Relaxed structures: Nb4AlSnC2

In Nb4AlSnC2, every Nb atom was replaced by Ti, Mo or Hf. Each began in the structure of Nb4AlSnC2, and the atoms and the lattice relaxed within its symmetry.

Nb4AlSnC2 (P-6m2), relaxed in LDA (VASP):
{"group": "P-6m2", "cell": {"a": 3.156, "c": 13.763}, "sites": [["Al", "1a", 0, 0, 0], ["C", "2i", "2/3", "1/3", 0.2448], ["Nb", "2g", 0, 0, 0.3316], ["Nb", "2h", "1/3", "2/3", 0.1582], ["Sn", "1d", "1/3", "2/3", 0.5]]}

Nb4AlSnC2 (P-6m2), relaxed in r2SCAN+SOC (our DFT code):
{"group": "P-6m2", "cell": {"a": 3.177, "c": 13.926}, "sites": [["Al", "1a", 0, 0, 0], ["C", "2i", "2/3", "1/3", 0.245], ["Nb", "2g", 0, 0, 0.331], ["Nb", "2h", "1/3", "2/3", 0.1589], ["Sn", "1d", "1/3", "2/3", 0.5]]}

Ti4AlSnC2 (P-6m2), relaxed in LDA (VASP):
{"group": "P-6m2", "cell": {"a": 3.072, "c": 13.518}, "sites": [["Al", "1a", 0, 0, 0], ["C", "2i", "2/3", "1/3", 0.2469], ["Sn", "1d", "1/3", "2/3", 0.5], ["Ti", "2g", 0, 0, 0.3291], ["Ti", "2h", "1/3", "2/3", 0.1642]]}

Ti4AlSnC2 (P-6m2), relaxed in r2SCAN+SOC (our DFT code):
{"group": "P-6m2", "cell": {"a": 3.111, "c": 13.72}, "sites": [["Al", "1a", 0, 0, 0], ["C", "2i", "2/3", "1/3", 0.2472], ["Sn", "1d", "1/3", "2/3", 0.5], ["Ti", "2g", 0, 0, 0.3289], ["Ti", "2h", "1/3", "2/3", 0.1644]]}

Mo4AlSnC2 (P-6m2), relaxed in PBEsol (our DFT code):
{"group": "P-6m2", "cell": {"a": 3.085, "c": 13.38}, "sites": [["Al", "1a", 0, 0, 0], ["C", "2i", "2/3", "1/3", 0.2443], ["Mo", "2g", 0, 0, 0.328], ["Mo", "2h", "1/3", "2/3", 0.1592], ["Sn", "1d", "1/3", "2/3", 0.5]]}

Mo4AlSnC2 (P-6m2), relaxed in LDA (VASP):
{"group": "P-6m2", "cell": {"a": 3.074, "c": 13.289}, "sites": [["Al", "1a", 0, 0, 0], ["C", "2i", "2/3", "1/3", 0.244], ["Mo", "2g", 0, 0, 0.3279], ["Mo", "2h", "1/3", "2/3", 0.1586], ["Sn", "1d", "1/3", "2/3", 0.5]]}

Mo4AlSnC2 (P-6m2), relaxed in r2SCAN+SOC (our DFT code):
{"group": "P-6m2", "cell": {"a": 3.105, "c": 13.43}, "sites": [["Al", "1a", 0, 0, 0], ["C", "2i", "2/3", "1/3", 0.2442], ["Mo", "2g", 0, 0, 0.3277], ["Mo", "2h", "1/3", "2/3", 0.1587], ["Sn", "1d", "1/3", "2/3", 0.5]]}

Hf4AlSnC2 (P-6m2), relaxed in PBEsol (our DFT code):
{"group": "P-6m2", "cell": {"a": 3.274, "c": 14.311}, "sites": [["Al", "1a", 0, 0, 0], ["C", "2i", "2/3", "1/3", 0.2474], ["Hf", "2g", 0, 0, 0.3326], ["Hf", "2h", "1/3", "2/3", 0.1608], ["Sn", "1d", "1/3", "2/3", 0.5]]}

Hf4AlSnC2 (P-6m2), relaxed in LDA (VASP):
{"group": "P-6m2", "cell": {"a": 3.253, "c": 14.219}, "sites": [["Al", "1a", 0, 0, 0], ["C", "2i", "2/3", "1/3", 0.2473], ["Hf", "2g", 0, 0, 0.3324], ["Hf", "2h", "1/3", "2/3", 0.1609], ["Sn", "1d", "1/3", "2/3", 0.5]]}

Hf4AlSnC2 (P-6m2), relaxed in r2SCAN+SOC (our DFT code):
{"group": "P-6m2", "cell": {"a": 3.295, "c": 14.351}, "sites": [["Al", "1a", 0, 0, 0], ["C", "2i", "2/3", "1/3", 0.2476], ["Hf", "2g", 0, 0, 0.3326], ["Hf", "2h", "1/3", "2/3", 0.1605], ["Sn", "1d", "1/3", "2/3", 0.5]]}

Mo4AlSnC2 (P-6m2), held on the lattice of Nb4AlSnC2, relaxed in r2SCAN (our DFT code):
{"group": "P-6m2", "cell": {"a": 3.177, "c": 13.929}, "sites": [["Al", "1a", 0, 0, 0], ["C", "2i", "2/3", "1/3", 0.2447], ["Mo", "2g", 0, 0, 0.3239], ["Mo", "2h", "1/3", "2/3", 0.1626], ["Sn", "1d", "1/3", "2/3", 0.5]]}

Mo4AlSnC2 (P-6m2), held on the lattice of Nb4AlSnC2, relaxed in PBEsol (our DFT code):
{"group": "P-6m2", "cell": {"a": 3.155, "c": 13.854}, "sites": [["Al", "1a", 0, 0, 0], ["C", "2i", "2/3", "1/3", 0.2449], ["Mo", "2g", 0, 0, 0.3244], ["Mo", "2h", "1/3", "2/3", 0.163], ["Sn", "1d", "1/3", "2/3", 0.5]]}

Mo4AlSnC2 (P-6m2), held on the lattice of Nb4AlSnC2, relaxed in LDA (VASP):
{"group": "P-6m2", "cell": {"a": 3.156, "c": 13.762}, "sites": [["Al", "1a", 0, 0, 0], ["C", "2i", "2/3", "1/3", 0.2449], ["Mo", "2g", 0, 0, 0.3241], ["Mo", "2h", "1/3", "2/3", 0.1631], ["Sn", "1d", "1/3", "2/3", 0.5]]}

Mo4AlSnC2 (P-6m2), held on the lattice of Nb4AlSnC2, relaxed in r2SCAN+SOC (our DFT code):
{"group": "P-6m2", "cell": {"a": 3.177, "c": 13.926}, "sites": [["Al", "1a", 0, 0, 0], ["C", "2i", "2/3", "1/3", 0.2448], ["Mo", "2g", 0, 0, 0.3239], ["Mo", "2h", "1/3", "2/3", 0.1626], ["Sn", "1d", "1/3", "2/3", 0.5]]}
